Relaxed surfaces of AlScLa2O6 (I4/m)

Miller indices refer to the conventional cell with roughly a = 5.5 Å, c = 8.0 Å. A slab's termination, or an adsorbate's site, needn't be the most stable one. Unless it was free, the lattice is the bulk crystal's, which may come from another functional.

A (100) slab (4 Al, 8 La, 24 O and 4 Sc atoms), relaxed in r2SCAN with the first 16 atoms held:
40
Lattice="5.5224 0 0 0 7.8801 0 0 0 26.2036" pbc="T T F"
Al 0 0 11.721
O 0 1.888 11.721
La 2.761 1.97 11.721
Sc 0 3.94 11.721
La 2.761 5.91 11.721
O 0 5.992 11.721
O 3.901 0 12.746
O 1.736 3.94 12.861
O 1.025 0 13.342
O 4.382 3.94 13.458
Sc 2.761 0 14.482
La 0 1.97 14.482
O 2.761 2.052 14.482
Al 2.761 3.94 14.482
O 2.761 5.829 14.482
La 0 5.91 14.482
O 0.798 0 7.971
O 4.421 3.94 8.078
La 5.448 1.987 8.942
La 5.448 5.893 8.942
Sc 2.541 0 8.959
O 2.73 2.065 8.993
O 2.73 5.815 8.993
Al 2.903 3.94 9.098
O 1.157 3.94 9.902
O 4.395 0 10.072
O 1.598 0 10.712
O 3.776 3.94 10.687
O 4.507 0 15.517
O 1.163 3.94 15.492
O 3.888 3.94 16.131
O 1.604 0 16.302
Al 5.38 0 17.105
O 0.031 1.875 17.211
Sc 0.22 3.94 17.245
O 0.031 6.005 17.211
La 2.836 1.953 17.262
La 2.836 5.927 17.262
O 3.862 0 18.126
O 1.963 3.94 18.232

A (211) slab (5 Al, 10 La, 30 O and 5 Sc atoms), relaxed in r2SCAN with the first 17 atoms held:
50
Lattice="5.5473 0 0 -2.6991 9.1913 0 0 0 27.4476" pbc="T T F"
Sc 2.848 7.532 11.944
La 2.823 4.192 12.533
O -0.247 4.498 12.587
O -1.242 8.84 12.558
O 1.416 8.661 12.94
Al 2.798 0.852 13.122
O 1.481 2.234 13.305
O 4.14 2.055 13.687
O 3.145 6.397 13.658
La 0.075 6.703 13.712
Sc 0.05 3.363 14.301
La 0.025 0.022 14.89
O 2.502 0.328 14.943
O 1.507 4.67 14.914
O 4.165 4.491 15.296
Al 2.848 5.873 15.479
O 1.531 7.256 15.662
O 2.948 7.81 7.792
O 2.459 3.802 7.886
La 0.178 3.565 8.054
O 4.533 1.528 8.541
Al 0.052 0.118 8.625
O 0.274 5.635 8.903
O 1.585 0.914 8.988
La 2.759 5.927 8.971
Sc 2.876 2.469 9.432
O 4.187 3.875 10.203
La 0.06 8.405 10.307
O 2.469 8.69 10.266
O 1.249 3.539 10.402
Al 0.018 5.053 10.763
O -1.223 6.483 10.948
O 3.107 1.405 11.27
O 1.453 6.154 11.281
La 0.007 1.738 11.467
O 0.373 2.239 15.924
O -1.338 7.085 15.986
La 2.853 2.484 16.169
Sc 0.055 8.445 16.82
O 4.243 0.626 17.156
La 0.123 5.08 17.186
O 2.627 5.274 17.297
O 1.205 0.307 17.687
Al 0.1 1.777 17.66
O 4.368 3.099 18.101
O 1.376 3.01 18.246
O 0.442 7.086 18.275
La 2.801 7.406 18.457
Sc 2.888 4.098 18.973
O 3.193 5.761 19.864

A (121) slab (5 Al, 10 La, 30 O and 5 Sc atoms), relaxed in r2SCAN with the first 20 atoms held:
50
Lattice="5.5473 0 0 2.6991 9.1913 0 0 0 27.2671" pbc="T T F"
Al 2.749 4.17 11.587
O 4.09 2.966 12.152
La 2.724 7.51 12.176
O 5.201 7.273 12.377
O 1.432 3.146 12.533
Sc 5.547 1.659 12.765
O 4.116 0.172 12.997
O 3.046 5.236 13.153
O 1.457 0.352 13.379
La 5.522 4.999 13.354
Al 5.498 8.34 13.944
La 2.774 2.488 14.533
O 6.839 7.136 14.508
O 5.25 2.252 14.734
O 4.181 7.316 14.89
Sc 2.749 5.829 15.122
O 1.317 4.342 15.354
O 3.095 0.214 15.51
O 4.206 4.521 15.735
La 2.724 9.169 15.711
O 3.562 3.959 7.64
Sc 2.734 2.26 8.119
O 1.099 1.202 8.371
O 6.04 5.472 8.684
La 2.756 5.716 8.711
O 4.141 1.259 8.987
Al 0.038 0.123 9.391
La 5.455 3.358 9.684
O 3.97 7.929 9.715
O 2.342 3.18 9.958
O 6.986 8.117 10.089
Sc 5.537 6.656 10.273
O 4.066 5.172 10.662
O 0.368 0.976 10.935
La 2.77 0.749 10.963
O 6.964 5.463 11.235
Al 5.537 3.28 16.247
La 5.515 6.542 16.733
O 1.222 1.889 16.834
O 2.323 6.634 17.002
O 4.178 2.325 17.205
Sc 2.852 0.815 17.61
O 4.343 8.328 17.86
O 5.883 4.214 17.955
La 2.744 4.276 18.148
O 7.331 8.976 18.389
Al 2.865 7.539 18.464
La 5.664 1.966 19.017
O 2.342 2.087 19.26
O 3.143 6.111 19.394
